Relaxed point defects in Ti2AlC (P63/mmc)

Each is one defect in a periodic cell, named by the atoms that it adds and removes. Nearby atoms may have rearranged, and its site needn't be the most stable one. Unless it was free, the lattice is the bulk crystal's, which may come from another functional.

One Al vacancy (Al23C24Ti48), relaxed in r2SCAN:
95
Lattice="-9.1657 -5.2918 0 9.1657 -5.2918 0 0 0 13.7171" pbc="T T T"
C 0 -10.579 0.041
C -1.524 -7.94 0.041
C 1.524 -7.94 0.041
C -6.112 -5.291 0.002
C 0 -5.294 0.002
C 6.112 -5.291 0.002
Ti -4.577 -4.406 1.143
Ti -1.534 -4.406 1.143
Ti 1.534 -4.406 1.143
Ti 4.577 -4.406 1.143
Ti -3.055 -1.771 1.143
Ti 3.055 -1.771 1.143
Ti -3.063 -7.051 1.156
Ti 3.063 -7.051 1.156
Ti 0 -7.007 1.155
Ti -7.596 -4.434 1.155
Ti 7.596 -4.434 1.155
Ti 0 -1.773 1.156
Al -4.589 -6.17 3.429
Al 4.589 -6.17 3.429
Al -1.546 -6.133 3.429
Al 1.546 -6.133 3.429
Al -6.066 -3.533 3.429
Al -3.055 -3.528 3.429
Al 0 -3.535 3.429
Al 3.055 -3.528 3.429
Al 6.066 -3.533 3.429
Al -1.554 -0.918 3.429
Al 1.554 -0.918 3.429
Ti -3.063 -7.051 5.703
Ti 3.063 -7.051 5.703
Ti 0 -7.007 5.704
Ti -7.596 -4.434 5.704
Ti -4.577 -4.406 5.715
Ti -1.534 -4.406 5.715
Ti 1.534 -4.406 5.715
Ti 4.577 -4.406 5.715
Ti 7.596 -4.434 5.704
Ti -3.055 -1.771 5.715
Ti 0 -1.773 5.703
Ti 3.055 -1.771 5.715
C 0 -10.579 6.817
C -1.524 -7.94 6.817
C 1.524 -7.94 6.817
C -6.112 -5.291 6.857
C -3.056 -5.292 6.863
C 0 -5.294 6.857
C 3.056 -5.292 6.863
C 6.112 -5.291 6.857
C -4.582 -2.645 6.863
C -1.527 -2.647 6.863
C 1.527 -2.647 6.863
C 4.582 -2.645 6.863
Ti -3.049 -8.813 8.002
Ti 0 -8.82 7.966
Ti 3.049 -8.813 8.002
Ti -4.585 -6.173 8.007
Ti -1.531 -6.182 8.002
Ti 1.531 -6.182 8.002
Ti 4.585 -6.173 8.007
Ti -3.055 -3.528 8.014
Ti 0 -3.53 8.007
Ti 3.055 -3.528 8.014
Ti -1.519 -0.88 8.002
Ti 1.519 -0.88 8.002
Al -1.515 -9.694 10.288
Al 1.515 -9.694 10.288
Al -3.052 -7.058 10.288
Al 0 -7.071 10.288
Al 3.052 -7.058 10.288
Al -4.594 -4.404 10.288
Al -1.527 -4.422 10.288
Al 1.527 -4.422 10.288
Al 4.594 -4.404 10.288
Al -3.045 -1.757 10.288
Al 0 -1.76 10.288
Al 3.045 -1.757 10.288
Ti -3.049 -8.813 12.574
Ti 0 -8.82 12.61
Ti 3.049 -8.813 12.574
Ti -4.585 -6.173 12.568
Ti -1.531 -6.182 12.574
Ti 1.531 -6.182 12.574
Ti 4.585 -6.173 12.568
Ti -3.055 -3.528 12.562
Ti 0 -3.53 12.568
Ti 3.055 -3.528 12.562
Ti -1.519 -0.88 12.574
Ti 1.519 -0.88 12.574
C -3.056 -5.292 13.712
C 3.056 -5.292 13.712
C -4.582 -2.645 13.712
C -1.527 -2.647 13.712
C 1.527 -2.647 13.712
C 4.582 -2.645 13.712
